Relaxed structures from a DFT study of AlCl3 adsorbed on bare Si(100), with buckled dimers (p(2×2))

They can include metastable forms and reference structures, such as a clean host or a free molecule. Learned potentials proposed many of the starting structures, and made any amorphous part.

A slab (AlCl3H16Si56), relaxed in r2SCAN+rVV10 with the first 32 atoms held:
76
Lattice="10.8715 0 0 0 10.8715 0 0 0 30" pbc="T T F"
H 0.814 0.797 5.007
H 6.227 0.815 5
H 1.92 1.904 5.007
H 7.338 1.927 5
H 3.515 3.532 5.007
H 8.969 3.509 5
H 4.622 4.638 5.007
H 10.08 4.62 5
H 6.25 6.233 5.007
H 0.791 6.251 5
H 7.356 7.339 5.007
H 1.903 7.362 5
H 3.533 8.945 5
H 8.951 8.968 5.007
H 4.644 10.056 5
H 10.057 10.074 5.007
Si 0 0 5.929
Si 5.436 0 5.929
Si 2.718 2.718 5.929
Si 8.154 2.718 5.929
Si 0 5.436 5.929
Si 5.436 5.436 5.929
Si 2.718 8.154 5.929
Si 8.154 8.154 5.929
Si 4.077 1.359 7.287
Si 9.513 1.359 7.287
Si 1.359 4.077 7.287
Si 6.795 4.077 7.287
Si 4.077 6.795 7.287
Si 9.513 6.795 7.287
Si 1.359 9.513 7.287
Si 6.795 9.513 7.287
Si 8.148 0.007 8.648
Si 5.479 2.675 8.642
Si 10.833 2.76 8.64
Si 8.165 5.426 8.642
Si 2.702 5.452 8.645
Si 0.046 8.108 8.645
Si 5.394 8.193 8.64
Si 2.729 10.86 8.642
Si 1.341 1.378 9.905
Si 4.094 4.06 9.896
Si 6.776 6.813 9.905
Si 9.539 9.487 9.91
Si 6.815 1.339 10.096
Si 9.503 4.101 10.087
Si 1.377 6.778 10.109
Si 4.053 9.523 10.087
Si 0.004 0 11.238
Si 2.701 2.737 11.217
Si 5.417 5.452 11.217
Si 8.154 8.15 11.237
Si 8.178 2.711 11.486
Si 10.865 5.434 11.514
Si 2.721 8.161 11.515
Si 5.443 10.848 11.486
Si 4.025 1.44 12.705
Si 1.366 3.927 12.749
Si 6.715 4.129 12.705
Si 4.228 6.788 12.749
Si 9.669 1.362 12.768
Si 9.516 6.949 12.778
Si 6.792 9.357 12.768
Si 1.206 9.511 12.779
Si 1.969 0.709 13.526
Si 7.447 6.185 13.524
Si 8.85 10.176 13.501
Si 3.257 4.897 13.754
Si 4.944 3.211 13.937
Si 0.426 2.308 14.23
Si 5.848 7.727 14.229
Si 10.422 8.603 14.226
Cl 2.981 5.176 15.939
Al 4.67 3.493 16.336
Cl 3.633 1.948 17.31
Cl 6.214 4.542 17.298

A slab (AlCl3H16Si56), relaxed in r2SCAN+rVV10 with the first 32 atoms held:
76
Lattice="10.8715 0 0 0 10.8715 0 0 0 30" pbc="T T F"
H 0.814 0.797 5.007
H 6.227 0.815 5
H 1.92 1.904 5.007
H 7.338 1.927 5
H 3.515 3.532 5.007
H 8.969 3.509 5
H 4.622 4.638 5.007
H 10.08 4.62 5
H 6.25 6.233 5.007
H 0.791 6.251 5
H 7.356 7.339 5.007
H 1.903 7.362 5
H 3.533 8.945 5
H 8.951 8.968 5.007
H 4.644 10.056 5
H 10.057 10.074 5.007
Si 0 0 5.929
Si 5.436 0 5.929
Si 2.718 2.718 5.929
Si 8.154 2.718 5.929
Si 0 5.436 5.929
Si 5.436 5.436 5.929
Si 2.718 8.154 5.929
Si 8.154 8.154 5.929
Si 4.077 1.359 7.287
Si 9.513 1.359 7.287
Si 1.359 4.077 7.287
Si 6.795 4.077 7.287
Si 4.077 6.795 7.287
Si 9.513 6.795 7.287
Si 1.359 9.513 7.287
Si 6.795 9.513 7.287
Si 8.157 0.015 8.647
Si 5.504 2.671 8.644
Si 10.803 2.766 8.644
Si 8.151 5.422 8.647
Si 2.711 5.452 8.632
Si 2.725 10.856 8.632
Si 0.037 8.135 8.653
Si 5.399 8.173 8.653
Si 1.314 1.363 9.872
Si 4.123 4.074 9.873
Si 6.771 6.783 9.946
Si 9.536 9.525 9.946
Si 6.863 1.351 10.114
Si 9.444 4.085 10.114
Si 1.372 6.777 10.073
Si 4.065 9.531 10.073
Si 2.718 2.719 11.097
Si 8.154 8.154 11.236
Si 0.011 0.035 11.297
Si 5.425 5.402 11.298
Si 10.826 5.449 11.45
Si 2.719 8.153 11.469
Si 5.481 10.86 11.451
Si 8.153 2.719 11.63
Si 4.016 1.454 12.556
Si 1.421 3.985 12.556
Si 4.233 6.835 12.733
Si 1.203 9.471 12.731
Si 9.473 6.913 12.757
Si 6.834 9.395 12.757
Si 9.727 1.395 12.933
Si 6.58 4.041 12.935
Si 7.396 6.144 13.538
Si 8.911 10.164 13.538
Si 2.258 0.439 13.675
Si 3.175 4.999 13.68
Si 0.812 2.289 14.081
Si 4.621 3.149 14.084
Si 5.869 7.759 14.191
Si 10.439 8.549 14.191
Cl 2.973 0.126 15.697
Cl 2.458 5.313 15.699
Al 2.713 2.712 15.849
Cl 2.691 2.716 17.949
